Relaxed surfaces of Sb2Te3 (R-3m)

Miller indices refer to the conventional cell with roughly a = 4.3 Å, c = 30.5 Å. A slab's termination, or an adsorbate's site, needn't be the most stable one. Unless it was free, the lattice is the bulk crystal's, which may come from another functional.

A (0001) slab with C added as an adsorbate (CSb6Te9), relaxed in RPBE with the first 9 atoms held:
16
Lattice="0 7.2772 0 -6.3022 3.6386 0 0 0 21.6941" pbc="T T F"
Te 0 0 5.747
Te -2.101 3.639 5.747
Te -4.201 7.277 5.747
Sb -2.101 1.213 7.517
Sb -4.201 4.851 7.517
Sb 0 4.851 7.517
Te -4.201 2.426 9.597
Te 0 2.426 9.597
Te -2.101 6.064 9.597
Sb -2.016 3.716 11.536
Sb -4.097 7.322 11.522
Sb -6.225 3.689 12.424
Te -2.273 1.328 13.501
Te -6.286 8.292 13.503
Te -3.592 5.198 14.062
C -5.327 4.219 14.333

A (0001) slab with C added as an adsorbate (CSb6Te9, net moment 1.9 μB), relaxed in RPBE with the first 9 atoms held:
16
Lattice="0 7.2772 0 -6.3022 3.6386 0 0 0 21.6941" pbc="T T F"
Te 0 0 5.747
Te -2.101 3.639 5.747
Te -4.201 7.277 5.747
Sb -2.101 1.213 7.517
Sb -4.201 4.851 7.517
Sb 0 4.851 7.517
Te -4.201 2.426 9.597
Te 0 2.426 9.597
Te -2.101 6.064 9.597
Sb -2.088 3.588 11.654
Sb -6.217 3.689 11.659
Sb -4.24 7.315 11.653
Te -3.922 5.014 13.592
Te -0.246 5.014 13.584
Te -2.085 8.198 13.584
C -2.079 6.079 14.222
